Relaxed structures from a DFT study of these cases:
- tetraisopropoxohafnium adsorbed on a full inhibitor layer of aniline (bound by aniline → C6H6N* + ½ H2; 5.4 per nm²) on bare Cu(111)
- the reaction [C6H6N]* + Hf(OiPr)4 → OiPr* + [C6H6N]Hf(OiPr)3 (Hf(OiPr)4 = tetraisopropoxohafnium) at a full inhibitor layer of aniline (bound by aniline → C6H6N* + ½ H2; 5.4 per nm²) on bare Cu(111)
- the reaction Hf(OiPr)4 → C12H27HfO4* + H* (by C-H scission; Hf(OiPr)4 = tetraisopropoxohafnium) at a full inhibitor layer of aniline (bound by aniline → C6H6N* + ½ H2; 5.4 per nm²) on bare Cu(111)
- tetraisopropoxohafnium adsorbed on a full inhibitor layer of aniline (bound by aniline → C6H6N* + ½ H2; 5.4 per nm²), less one molecule per cell, on bare Cu(111)
- the reaction Hf(OiPr)4 → C12H27HfO4* + H* (by C-H scission; Hf(OiPr)4 = tetraisopropoxohafnium) at a full inhibitor layer of aniline (bound by aniline → C6H6N* + ½ H2; 5.4 per nm²), less one molecule per cell, on bare Cu(111)
- the reaction [C6H6N]* + Hf(OiPr)4 → OiPr* + [C6H6N]Hf(OiPr)3 (Hf(OiPr)4 = tetraisopropoxohafnium) at a full inhibitor layer of aniline (bound by aniline → C6H6N* + ½ H2; 5.4 per nm²), less one molecule per cell, on bare Cu(111)
- the reaction Hf(OiPr)4 → Hf(OiPr)3* + OiPr* (Hf(OiPr)4 = tetraisopropoxohafnium) at a full inhibitor layer of aniline (bound by aniline → C6H6N* + ½ H2; 5.4 per nm²), less one molecule per cell, on bare Cu(111)

They can include metastable forms and reference structures, such as a clean host or a free molecule. Learned potentials proposed many of the starting structures, and made any amorphous part.

A slab (C54Cu108H70HfN7O4), relaxed in r2SCAN+rVV10 with the first 54 atoms held:
244
Lattice="13.0813 0 0 -6.5407 11.3288 0 0 0 32.5" pbc="T T F"
Cu 2.907 0 6
Cu 7.267 0 6
Cu 11.628 0 6
Cu 0.727 1.259 6
Cu 5.087 1.259 6
Cu 9.448 1.259 6
Cu -1.454 2.518 6
Cu 2.907 2.518 6
Cu 7.267 2.518 6
Cu 0.727 3.776 6
Cu 5.087 3.776 6
Cu 9.448 3.776 6
Cu -1.454 5.035 6
Cu 2.907 5.035 6
Cu 7.267 5.035 6
Cu -3.634 6.294 6
Cu 0.727 6.294 6
Cu 5.087 6.294 6
Cu -1.454 7.553 6
Cu 2.907 7.553 6
Cu 7.267 7.553 6
Cu -3.634 8.811 6
Cu 0.727 8.811 6
Cu 5.087 8.811 6
Cu -5.814 10.07 6
Cu -1.453 10.07 6
Cu 2.907 10.07 6
Cu 1.454 0 8.056
Cu 5.814 0 8.056
Cu 10.174 0 8.056
Cu -0.727 1.259 8.056
Cu 3.634 1.259 8.056
Cu 7.994 1.259 8.056
Cu 1.454 2.518 8.056
Cu 5.814 2.518 8.056
Cu 10.174 2.518 8.056
Cu -0.727 3.776 8.056
Cu 3.634 3.776 8.056
Cu 7.994 3.776 8.056
Cu -2.907 5.035 8.056
Cu 1.454 5.035 8.056
Cu 5.814 5.035 8.056
Cu -0.727 6.294 8.056
Cu 3.634 6.294 8.056
Cu 7.994 6.294 8.056
Cu -2.907 7.553 8.056
Cu 1.454 7.553 8.056
Cu 5.814 7.553 8.056
Cu -5.087 8.811 8.056
Cu -0.727 8.811 8.056
Cu 3.634 8.811 8.056
Cu -2.907 10.07 8.056
Cu 1.454 10.07 8.056
Cu 5.814 10.07 8.056
Cu 8.685 0.001 10.07
Cu 6.532 1.208 10.099
Cu 10.904 1.227 10.103
Cu 2.164 1.279 10.147
Cu -0.001 2.473 10.09
Cu 4.344 2.496 10.087
Cu 8.718 2.506 10.066
Cu 6.49 3.744 10.092
Cu 10.911 3.737 10.076
Cu 2.179 3.78 10.118
Cu 4.324 5.002 10.136
Cu 8.726 5.031 10.077
Cu 0.011 5.054 10.094
Cu -2.219 6.278 10.099
Cu 2.19 6.315 10.137
Cu 6.546 6.28 10.084
Cu 0.031 7.548 10.147
Cu 4.365 7.546 10.074
Cu 8.718 7.549 10.149
Cu -2.187 8.787 10.071
Cu 2.177 8.804 10.086
Cu -0.029 10.043 10.137
Cu -4.358 10.056 10.105
Cu 4.4 10.066 10.107
Cu -2.221 11.3 10.122
Cu 13.075 0.003 10.153
Cu 6.537 8.754 10.157
Cu 7.26 4.937 12.023
Cu 2.908 10.166 11.986
Cu 5.098 1.207 12.067
Cu 9.43 1.273 12.103
Cu 7.281 2.453 12.068
Cu 0.688 3.748 12.072
Cu 9.449 3.732 12.07
Cu -1.489 5.005 12.068
Cu 5.106 6.239 12.051
Cu -1.431 7.484 12.054
Cu 3.014 7.644 12.124
Cu -1.527 10.016 12.144
Cu 7.262 10.013 12.071
Cu 2.842 0.052 12.168
Cu 11.604 2.503 12.159
Cu 2.977 2.603 12.176
Cu 5.124 3.73 12.245
Cu 2.822 5.135 12.197
Cu 9.433 6.225 12.238
Cu -3.601 8.776 12.16
Cu 0.794 8.798 12.208
Cu 5.147 8.813 12.212
Cu 11.594 0.067 12.327
Cu 0.714 1.237 12.342
Cu 0.687 6.27 12.275
Cu 7.272 7.441 12.28
Cu 0.694 11.313 12.254
H -0.038 2.605 13.026
N 3.976 3.305 13.843
H 7.176 4.307 13.843
N 3.891 8.52 13.753
N -2.575 9.321 13.814
N 0.568 10.09 13.808
N 1.974 0.659 13.873
N 1.871 5.932 13.871
N 8.357 6.78 13.876
H -1.563 6.777 14.021
H 2.327 6.826 14.049
H 3.394 9.381 13.984
H -0.342 9.665 13.994
H 3.517 4.179 14.1
H 7.367 9.537 14.074
H -2.992 10.194 14.132
H 5.182 0.884 14.242
H 2.414 1.527 14.172
H 5.148 6.162 14.23
C 11.332 0.361 14.324
H 11.118 3.321 14.312
H -4.319 7.631 14.261
H 10.285 0.123 14.512
H 0.753 3.543 14.498
H 8.284 1.004 14.648
H 5.383 10.8 14.564
C 7.623 4.619 14.796
C 8.19 5.888 14.942
C -1.681 7.32 14.965
C 4.35 8.027 14.984
C -2.216 8.614 14.976
C -5.484 10.025 15.028
C -4.907 11.298 15.04
C 4.952 1.45 15.15
H -0.289 1.732 15.088
C 4.346 2.707 15.061
C 1.574 5.419 15.144
C 4.964 6.78 15.115
C 1.101 10.342 15.091
H 9.826 2.489 15.177
C 10.889 2.728 15.208
C 11.746 1.474 15.286
C 8.207 0.244 15.423
C 1.002 4.162 15.353
H 7.053 2.766 15.694
C 7.511 3.733 15.854
H 0.474 8.442 15.865
H 11.068 3.373 16.071
H -0.946 5.663 16.096
C -1.338 6.671 16.142
H 2.347 7.158 16.148
H 6.877 8.357 16.141
C 4.156 8.792 16.143
C 0.921 9.397 16.11
H 3.719 9.78 16.065
H 3.603 4.356 16.222
C 8.597 6.251 16.236
C -2.415 9.214 16.228
C 7.312 9.345 16.197
C 1.91 0.539 16.291
H 2.37 1.518 16.34
C 4.078 3.386 16.26
C 1.895 6.185 16.277
H -2.858 10.199 16.272
C 5.281 0.909 16.386
H 5.795 5.33 16.441
C 5.328 6.299 16.363
H -4.067 7.235 16.401
H -0.792 11.266 16.434
O 11.694 0.977 16.625
C 0.766 3.699 16.641
C 8.549 0.536 16.737
H 0.342 2.713 16.782
H 8.941 1.515 16.984
C 7.934 4.104 17.123
C 8.462 5.378 17.303
C -1.499 7.302 17.37
C 4.508 8.298 17.386
C -2.052 8.575 17.402
C 1.256 9.692 17.42
C -5.486 9.92 17.433
C 4.419 2.847 17.489
C 5.088 7.044 17.51
C -4.909 11.184 17.464
C 5.024 1.599 17.564
C 1.664 5.715 17.557
C 1.795 10.933 17.747
C 1.094 4.462 17.754
H 7.819 3.414 17.95
H 1.079 8.945 18.187
H 4.354 8.929 18.247
H 8.777 5.71 18.286
H -1.204 6.798 18.281
H -2.209 9.087 18.346
H 7.382 9.376 18.347
H 1.88 0.328 18.402
H 4.205 3.417 18.387
H 1.943 6.337 18.402
H 5.297 1.162 18.518
H -2.097 4.657 18.493
H 5.373 6.65 18.479
Hf 11.605 0.99 18.575
H 0.92 4.065 18.744
H 2.026 11.187 18.775
O 10.254 2.238 19.153
O 0.103 1.678 19.493
H 8.963 3.733 19.629
C -2.116 4.486 19.571
O 4.667 10.697 19.553
C 9.968 3.396 19.912
H -1.116 4.184 19.887
H 3.277 9.258 19.942
H -2.374 5.425 20.067
H 5.597 8.366 20.283
H 2.412 0.477 20.436
H 2.171 2.988 20.521
C 4.036 9.848 20.481
H -5.57 10.784 20.599
C 0.585 1.57 20.825
C 1.474 0.345 20.98
H 9.147 0.011 21.104
H 0.678 3.713 21.143
C 5.061 8.893 21.074
C 1.329 2.84 21.202
C 9.961 3.078 21.398
H -0.276 1.451 21.503
H 9.225 2.309 21.629
C 3.334 10.664 21.553
H 10.945 2.723 21.714
H 4.577 8.158 21.719
H 5.788 9.449 21.67
H 1.715 0.183 22.033
H 9.717 3.972 21.976
H 4.064 11.265 22.102
H 1.715 2.769 22.221
H 2.818 10.014 22.262

A slab (C54Cu108H70HfN7O4), relaxed in r2SCAN+rVV10 with the first 54 atoms held:
244
Lattice="13.0813 0 0 -6.5407 11.3288 0 0 0 32.5" pbc="T T F"
Cu 2.907 0 6
Cu 7.267 0 6
Cu 11.628 0 6
Cu 0.727 1.259 6
Cu 5.087 1.259 6
Cu 9.448 1.259 6
Cu -1.454 2.518 6
Cu 2.907 2.518 6
Cu 7.267 2.518 6
Cu 0.727 3.776 6
Cu 5.087 3.776 6
Cu 9.448 3.776 6
Cu -1.454 5.035 6
Cu 2.907 5.035 6
Cu 7.267 5.035 6
Cu -3.634 6.294 6
Cu 0.727 6.294 6
Cu 5.087 6.294 6
Cu -1.454 7.553 6
Cu 2.907 7.553 6
Cu 7.267 7.553 6
Cu -3.634 8.811 6
Cu 0.727 8.811 6
Cu 5.087 8.811 6
Cu -5.814 10.07 6
Cu -1.453 10.07 6
Cu 2.907 10.07 6
Cu 1.454 0 8.056
Cu 5.814 0 8.056
Cu 10.174 0 8.056
Cu -0.727 1.259 8.056
Cu 3.634 1.259 8.056
Cu 7.994 1.259 8.056
Cu 1.454 2.518 8.056
Cu 5.814 2.518 8.056
Cu 10.174 2.518 8.056
Cu -0.727 3.776 8.056
Cu 3.634 3.776 8.056
Cu 7.994 3.776 8.056
Cu -2.907 5.035 8.056
Cu 1.454 5.035 8.056
Cu 5.814 5.035 8.056
Cu -0.727 6.294 8.056
Cu 3.634 6.294 8.056
Cu 7.994 6.294 8.056
Cu -2.907 7.553 8.056
Cu 1.454 7.553 8.056
Cu 5.814 7.553 8.056
Cu -5.087 8.811 8.056
Cu -0.727 8.811 8.056
Cu 3.634 8.811 8.056
Cu -2.907 10.07 8.056
Cu 1.454 10.07 8.056
Cu 5.814 10.07 8.056
Cu 8.685 0.013 10.069
Cu 6.531 1.212 10.089
Cu 10.902 1.247 10.109
Cu 2.17 1.281 10.125
Cu -0.02 2.468 10.132
Cu 4.341 2.502 10.081
Cu 8.716 2.504 10.067
Cu 6.486 3.745 10.089
Cu 10.911 3.719 10.089
Cu 2.159 3.779 10.128
Cu 4.316 4.999 10.126
Cu 8.731 5.021 10.083
Cu 0.006 5.056 10.082
Cu -2.214 6.253 10.114
Cu 2.185 6.315 10.125
Cu 6.551 6.275 10.08
Cu -4.355 7.541 10.145
Cu 0.027 7.546 10.146
Cu 4.364 7.542 10.062
Cu 6.544 8.745 10.14
Cu -2.184 8.782 10.065
Cu 2.166 8.804 10.072
Cu -0.032 10.045 10.131
Cu -4.345 10.051 10.096
Cu 4.394 10.061 10.08
Cu -6.533 11.32 10.105
Cu -2.221 11.301 10.116
Cu 7.249 4.941 12.028
Cu 5.105 6.251 12.03
Cu -1.44 7.476 12.045
Cu 7.282 10.002 12.042
Cu 2.901 10.166 11.961
Cu 11.648 0.017 12.147
Cu 5.094 1.22 12.051
Cu 9.433 1.269 12.119
Cu 7.275 2.459 12.064
Cu 0.673 3.741 12.094
Cu 9.43 3.726 12.071
Cu -1.483 4.968 12.1
Cu 3.014 7.669 12.104
Cu -1.539 10.019 12.137
Cu 2.853 0.068 12.167
Cu 0.74 1.24 12.236
Cu 2.959 2.624 12.167
Cu 5.117 3.736 12.235
Cu 2.824 5.153 12.185
Cu 9.44 6.217 12.246
Cu -3.605 8.781 12.153
Cu 0.78 8.823 12.208
Cu 5.16 8.819 12.179
Cu 0.686 11.324 12.244
Cu 0.7 6.305 12.251
Cu 7.276 7.438 12.271
Cu 11.578 2.409 12.421
H -0.722 3.798 13.04
N 3.892 8.633 13.707
N 1.872 0.758 13.831
N 3.965 3.341 13.834
N 1.907 5.994 13.838
N -2.622 9.373 13.811
N 0.541 10.129 13.812
H 7.197 4.315 13.865
N 8.36 6.796 13.871
H 3.399 9.5 13.929
H -1.55 6.856 14.036
H 2.353 6.896 14.005
H -0.365 9.698 14
C 11.204 1.058 14.109
H 2.347 1.609 14.126
H 3.52 4.224 14.084
H 7.199 9.661 14.059
H -3.06 10.237 14.126
H 11.769 0.106 14.19
H 5.129 6.273 14.229
H -4.312 7.649 14.244
H 10.162 0.785 14.296
H 5.134 0.909 14.254
H 0.893 3.581 14.511
H 8.195 1.088 14.637
H -2.074 3.902 14.689
C 7.578 4.667 14.831
C 4.333 8.153 14.95
C 1.525 0.081 15.006
C 8.154 5.934 14.957
C -1.696 7.396 14.977
C -2.259 8.678 14.98
C -5.618 10.148 15.005
H -0.36 2.166 15.118
C 4.326 2.75 15.057
C 1.608 5.51 15.12
C 4.931 6.9 15.103
C 1.066 10.411 15.093
C 4.913 1.484 15.156
C 11.675 1.914 15.301
C 8.156 0.325 15.411
C 1.079 4.239 15.354
H 9.775 2.921 15.474
C 10.837 3.169 15.48
H 6.96 2.85 15.769
C 7.415 3.82 15.913
H 0.442 8.523 15.895
H 3.72 9.937 15.985
H -0.925 5.766 16.122
H 2.319 7.297 16.079
H 6.785 8.474 16.135
C 4.128 8.938 16.091
C 0.89 9.48 16.126
C 1.844 0.643 16.25
H 3.621 4.427 16.202
C 1.89 6.318 16.234
C -1.347 6.761 16.16
C -2.486 9.278 16.227
C 7.213 9.465 16.181
H 2.336 1.606 16.286
C 4.074 3.447 16.25
C 8.529 6.331 16.251
H -2.95 10.254 16.259
C 5.233 0.95 16.398
H -2.017 3.648 16.435
C 5.262 6.429 16.363
H -4.126 7.315 16.398
O 11.632 1.169 16.519
H 5.721 5.459 16.462
H -0.851 11.302 16.454
C 8.508 0.632 16.72
C 0.822 3.815 16.651
H 0.429 2.823 16.821
H 8.887 1.617 16.957
C 7.803 4.225 17.184
C 8.353 5.493 17.34
C 4.437 8.449 17.346
C -1.535 7.393 17.385
C -2.117 8.654 17.407
C 1.235 9.79 17.431
C -5.55 10.034 17.411
C -4.961 11.293 17.429
C 4.401 2.911 17.484
C 1.645 5.884 17.522
C 4.995 7.186 17.496
C 4.982 1.652 17.57
C 1.097 4.626 17.742
C 1.774 11.036 17.74
H 7.656 3.56 18.025
H 1.065 9.053 18.208
H 4.267 9.09 18.194
H 8.648 5.848 18.322
H -1.232 6.902 18.3
H -2.294 9.165 18.347
H 7.342 9.489 18.328
H 1.888 0.418 18.36
H 4.199 3.495 18.376
H 1.89 6.537 18.353
H 5.248 1.219 18.527
Hf 11.616 1.187 18.49
H -2.191 4.84 18.538
H 5.242 6.795 18.477
H 0.89 4.263 18.737
H 2.02 11.299 18.762
O 10.208 2.373 19.07
O 0.057 1.973 19.386
O 4.738 10.856 19.422
H 8.896 3.818 19.628
C -2.2 4.613 19.605
H 2.066 2.122 19.651
C 9.908 3.486 19.891
H -1.193 4.322 19.907
H 3.414 9.396 19.937
H 5.752 8.513 20
H -2.481 5.52 20.147
C 1.161 1.975 20.261
H -5.259 11.136 20.306
C 4.223 9.984 20.4
H 0.995 4.09 20.753
C 5.314 9.028 20.856
C 1.258 0.649 21
H 9.374 0.095 21.202
C 1.057 3.124 21.254
C 9.913 3.087 21.356
H 6.106 9.578 21.368
H 4.911 8.28 21.543
H 0.385 0.525 21.646
H 2.156 0.615 21.62
H 9.17 2.315 21.553
H 10.897 2.699 21.634
C 3.628 10.767 21.556
H 0.168 3.003 21.876
H 1.933 3.137 21.906
H 10.936 0.056 22.029
H 9.69 3.949 21.989
H 3.213 10.092 22.308

A slab (C42Cu108H42N7), relaxed in r2SCAN+rVV10 with the first 54 atoms held:
199
Lattice="13.0813 0 0 -6.5407 11.3288 0 0 0 27.5" pbc="T T F"
Cu 2.907 0 6
Cu 7.267 0 6
Cu 11.628 0 6
Cu 0.727 1.259 6
Cu 5.087 1.259 6
Cu 9.448 1.259 6
Cu -1.454 2.518 6
Cu 2.907 2.518 6
Cu 7.267 2.518 6
Cu 0.727 3.776 6
Cu 5.087 3.776 6
Cu 9.448 3.776 6
Cu -1.454 5.035 6
Cu 2.907 5.035 6
Cu 7.267 5.035 6
Cu -3.634 6.294 6
Cu 0.727 6.294 6
Cu 5.087 6.294 6
Cu -1.454 7.553 6
Cu 2.907 7.553 6
Cu 7.267 7.553 6
Cu -3.634 8.811 6
Cu 0.727 8.811 6
Cu 5.087 8.811 6
Cu -5.814 10.07 6
Cu -1.453 10.07 6
Cu 2.907 10.07 6
Cu 1.454 0 8.055
Cu 5.814 0 8.055
Cu 10.174 0 8.055
Cu -0.727 1.259 8.055
Cu 3.634 1.259 8.055
Cu 7.994 1.259 8.055
Cu 1.454 2.518 8.055
Cu 5.814 2.518 8.055
Cu 10.174 2.518 8.055
Cu -0.727 3.776 8.055
Cu 3.634 3.776 8.055
Cu 7.994 3.776 8.055
Cu -2.907 5.035 8.055
Cu 1.454 5.035 8.055
Cu 5.814 5.035 8.055
Cu -0.727 6.294 8.055
Cu 3.634 6.294 8.055
Cu 7.994 6.294 8.055
Cu -2.907 7.553 8.055
Cu 1.454 7.553 8.055
Cu 5.814 7.553 8.055
Cu -5.087 8.811 8.055
Cu -0.727 8.811 8.055
Cu 3.634 8.811 8.055
Cu -2.907 10.07 8.055
Cu 1.454 10.07 8.055
Cu 5.814 10.07 8.055
Cu 8.687 -0.001 10.068
Cu 6.535 1.21 10.096
Cu 10.893 1.232 10.074
Cu 2.175 1.28 10.137
Cu -0.001 2.476 10.112
Cu 4.347 2.5 10.085
Cu 8.714 2.515 10.066
Cu 6.49 3.748 10.094
Cu 2.175 3.779 10.113
Cu 10.907 3.753 10.072
Cu 4.32 5.003 10.135
Cu 8.732 5.029 10.092
Cu 0.005 5.056 10.095
Cu -2.217 6.28 10.109
Cu 2.187 6.316 10.132
Cu 6.552 6.28 10.087
Cu 4.362 7.539 10.083
Cu 0.028 7.551 10.149
Cu -2.186 8.789 10.08
Cu 2.176 8.801 10.094
Cu -0.032 10.047 10.142
Cu 4.388 10.035 10.078
Cu -4.353 10.056 10.113
Cu -6.523 11.319 10.099
Cu -2.224 11.302 10.127
Cu -4.357 7.553 10.162
Cu 6.536 8.745 10.164
Cu 7.259 4.939 12.035
Cu 2.931 10.16 11.996
Cu 11.624 0.005 12.092
Cu 5.099 1.216 12.059
Cu 9.451 1.269 12.094
Cu 7.285 2.461 12.063
Cu 11.6 2.488 12.12
Cu 0.671 3.738 12.061
Cu 9.464 3.728 12.102
Cu -1.479 4.985 12.088
Cu 5.112 6.239 12.052
Cu -1.432 7.489 12.063
Cu 7.252 10.012 12.07
Cu 2.817 0.084 12.189
Cu 2.959 2.602 12.167
Cu 5.114 3.737 12.243
Cu 2.816 5.13 12.186
Cu 3.01 7.636 12.152
Cu -3.604 8.808 12.182
Cu 0.795 8.815 12.211
Cu 5.144 8.802 12.243
Cu -1.518 10.028 12.162
Cu 0.709 11.32 12.237
Cu 0.669 1.247 12.274
Cu 9.452 6.24 12.251
Cu 0.694 6.295 12.253
Cu 7.281 7.431 12.296
N 3.957 3.316 13.829
N 3.942 8.435 13.805
N -2.598 9.486 13.818
N 0.694 10.127 13.822
N 1.82 0.775 13.857
H 7.433 4.236 13.867
N 1.817 5.886 13.86
N 8.389 6.8 13.894
H 0.301 3.651 14.11
H 3.47 4.17 14.099
H 2.323 6.725 14.137
H -1.555 6.971 14.054
H 3.463 9.3 14.056
H 7.256 9.624 14.062
H -0.208 9.735 14.091
H -3.033 10.356 14.121
H 5.396 1.018 14.168
H 2.26 1.643 14.158
H 5.2 6.045 14.234
H 8.941 0.822 14.336
H -4.331 7.673 14.274
C 7.832 4.589 14.826
C 1.457 0.09 15.028
C 4.355 2.71 15.032
C 1.369 5.288 15.043
C 8.282 5.905 14.969
C -1.684 7.52 14.994
C 4.368 7.883 15.025
C -2.232 8.807 14.993
C -5.625 10.131 15.013
C 1.357 10.399 15.032
C 5.086 1.521 15.088
C 0.602 4.118 15.054
C 4.988 6.636 15.13
C 8.742 0.176 15.191
H 7.447 2.687 15.723
C 7.812 3.694 15.884
H -1.01 5.853 16.14
H 6.812 8.432 16.131
H 0.442 8.743 16.059
H 3.751 9.61 16.13
H -0.422 2.641 16.211
C 4 3.312 16.25
C 0.175 3.545 16.244
H 3.423 4.226 16.234
C -1.369 6.871 16.176
C 4.156 8.612 16.204
C -2.445 9.418 16.239
C 7.192 9.443 16.185
C 1.074 9.618 16.167
H 6.035 0.063 16.329
C 1.693 0.678 16.281
C 5.462 0.977 16.308
H 2.125 1.669 16.326
C 1.693 5.866 16.284
C 8.653 6.307 16.262
H 2.28 6.779 16.308
H -2.895 10.401 16.274
C 9.234 0.524 16.443
H 5.849 5.175 16.428
C 5.354 6.133 16.371
H -4.105 7.328 16.424
H 9.858 1.407 16.536
C 8.221 4.101 17.15
C 8.626 5.419 17.326
C -1.547 7.505 17.401
C 4.488 8.091 17.442
C -2.093 8.782 17.421
C -5.656 10.039 17.42
C 1.543 9.988 17.416
C 1.399 0.001 17.455
C 5.116 1.591 17.506
C 4.379 2.768 17.465
C 0.521 4.117 17.466
C 1.283 5.281 17.471
C 5.087 6.841 17.538
C 2.349 11.114 17.57
H 8.199 3.404 17.979
H 8.936 5.771 18.305
H -1.291 6.991 18.32
H 4.3 8.687 18.329
H 1.281 9.379 18.276
H 7.213 9.496 18.333
H 1.601 0.488 18.404
H 5.424 1.154 18.448
H 4.091 3.275 18.38
H 0.194 3.661 18.393
H 1.56 5.749 18.41
H -2.267 9.295 18.361
H 9.253 0.076 18.548
H 5.371 6.428 18.498
